Relaxed surfaces of LiCa5F10S2Bi (I4mm)

Miller indices refer to the conventional cell with roughly a = 3.8 Å, c = 38.4 Å. A slab's termination, or an adsorbate's site, needn't be the most stable one. Unless it was free, the lattice is the bulk crystal's, which may come from another functional.

A (001) slab (1 Bi, 5 Ca, 10 F, 1 Li and 2 S atoms), relaxed in r2SCAN+rVV10 with the first 9 atoms held:
19
Lattice="3.8683 0 0 0 3.8683 0 0 0 31.4513" pbc="T T F"
Ca 0 0 11.949
F 1.934 0 13.312
F 0 1.934 13.312
Ca 1.934 1.934 14.642
F 1.934 0 16.006
F 0 1.934 16.006
Ca 0 0 17.337
F 1.934 0 18.692
F 0 1.934 18.692
Li 0 0 7.552
F 1.934 0 7.921
F 0 1.934 7.921
Ca 1.934 1.934 9.239
F 1.934 0 10.602
F 0 1.934 10.602
Ca 1.934 1.934 20.027
S 0 0 21.225
Bi 0 0 23.713
S 1.934 1.934 24.128

A (105) slab (4 Bi, 20 Ca, 40 F, 4 Li and 8 S atoms), relaxed in r2SCAN+rVV10 with the first 31 atoms held:
76
Lattice="3.8683 0 0 -1.9341 21.2549 0 0 0 29.3551" pbc="T T F"
F 1.934 1.704 11.952
Ca 1.934 6.168 12.061
F 1.934 19.679 12.448
Ca 0 2.889 12.557
F 0 7.375 12.677
F 0 16.41 12.95
Ca 0 20.866 13.054
F 1.934 4.103 13.177
S 0 12.929 13.343
Ca 1.934 17.574 13.544
F 0 0.824 13.674
S 1.934 9.627 13.828
F 0 18.799 14.17
F 1.934 6.495 14.399
Li 0 15.152 14.479
F 1.934 15.53 14.672
F 0 3.223 14.9
Ca 0 7.669 14.999
Bi 1.934 11.834 14.956
F 0 21.199 15.397
Ca 1.934 4.408 15.505
F 1.934 17.919 15.893
Ca 0 1.129 16.002
F 0 5.615 16.122
F 0 14.65 16.394
Ca 0 19.105 16.499
F 1.934 2.343 16.622
S 0 11.169 16.788
Ca 1.934 15.814 16.989
F 1.934 20.319 17.119
S 1.934 7.867 17.273
F 1.934 10.243 7.632
F 0 6.721 8.043
F 1.934 3.445 8.528
Ca 0 11.159 8.517
Ca 1.934 7.891 8.704
F 0 0.186 9.015
Ca 0 4.613 9.149
F 0 9.068 9.302
S 0 14.2 9.379
Ca 1.934 1.348 9.647
F 0 18.293 9.615
F 1.934 5.846 9.757
Ca 1.934 19.357 10.142
F 0 2.583 10.259
S 1.934 11.306 10.549
F 0 20.618 10.78
Li 0 16.915 10.911
F 1.934 8.235 10.978
Bi 1.934 13.763 11.115
F 1.934 17.232 11.214
F 0 4.985 11.451
Ca 0 9.442 11.665
F 0 17.049 17.614
F 1.934 4.735 17.833
Li 0 13.434 17.9
F 1.934 13.796 18.117
F 0 1.425 18.292
Bi 1.934 10.088 18.338
Ca 0 5.785 18.484
F 0 19.48 18.802
Ca 1.934 2.601 18.924
F 1.934 16.261 19.284
Ca 1.934 20.656 19.414
F 0 3.754 19.469
F 0 13.016 19.805
Ca 0 17.45 19.899
F 1.934 0.603 20.058
Ca 1.934 14.251 20.375
F 1.934 18.638 20.55
S 1.934 6.151 20.719
S 0 9.573 20.671
F 0 15.42 21.027
Li 0 12.074 21.398
F 1.934 12.43 21.713
Bi 1.934 8.21 21.893

A (103) slab (3 Bi, 15 Ca, 30 F, 3 Li and 6 S atoms), relaxed in r2SCAN+rVV10 with the first 24 atoms held:
57
Lattice="3.8683 0 0 -1.9341 19.7968 0 0 0 27.447" pbc="T T F"
F 0 3.908 11.481
Ca 0 10.879 11.595
F 0 17.996 11.754
Ca 1.934 19.246 12.137
F 0 6.484 12.27
F 1.934 0.765 12.54
Ca 1.934 7.756 12.66
S 0 14.638 12.747
F 0 9.052 13.058
F 1.934 3.342 13.33
Li 0 17.024 13.479
F 1.934 17.429 13.603
Ca 0 4.613 13.72
S 1.934 11.47 13.799
F 1.934 5.917 14.12
F 0 0.198 14.389
Bi 1.934 13.84 14.526
Ca 1.934 1.472 14.78
F 1.934 8.485 14.907
F 0 2.775 15.179
Ca 0 9.746 15.293
F 0 16.863 15.452
Ca 1.934 18.113 15.835
F 0 5.35 15.969
F 1.934 10.992 7.52
Ca 0 12.03 8.242
F 0 7.567 8.573
S 0 15.207 8.588
Ca 1.934 8.823 9.01
F 0 10.098 9.365
F 1.934 4.452 9.64
Li 0 17.863 9.907
F 1.934 17.989 9.949
Ca 0 5.705 10.061
S 1.934 12.538 10.216
F 1.934 7.028 10.433
Bi 1.934 15.078 10.361
F 0 1.353 10.705
Ca 1.934 2.588 11.114
F 1.934 9.586 11.181
F 0 19.45 16.246
Ca 1.934 6.654 16.355
F 0 7.865 16.647
S 0 13.542 16.833
F 1.934 2.294 16.963
Li 0 15.977 17.306
Ca 0 3.581 17.383
F 1.934 16.425 17.391
S 1.934 10.287 17.532
F 1.934 4.844 17.829
F 1.934 19.039 18.024
Bi 1.934 12.513 18.331
Ca 1.934 0.548 18.411
F 0 1.796 18.856
F 0 16.122 19.279
Ca 1.934 17.353 19.453
F 0 18.653 19.964
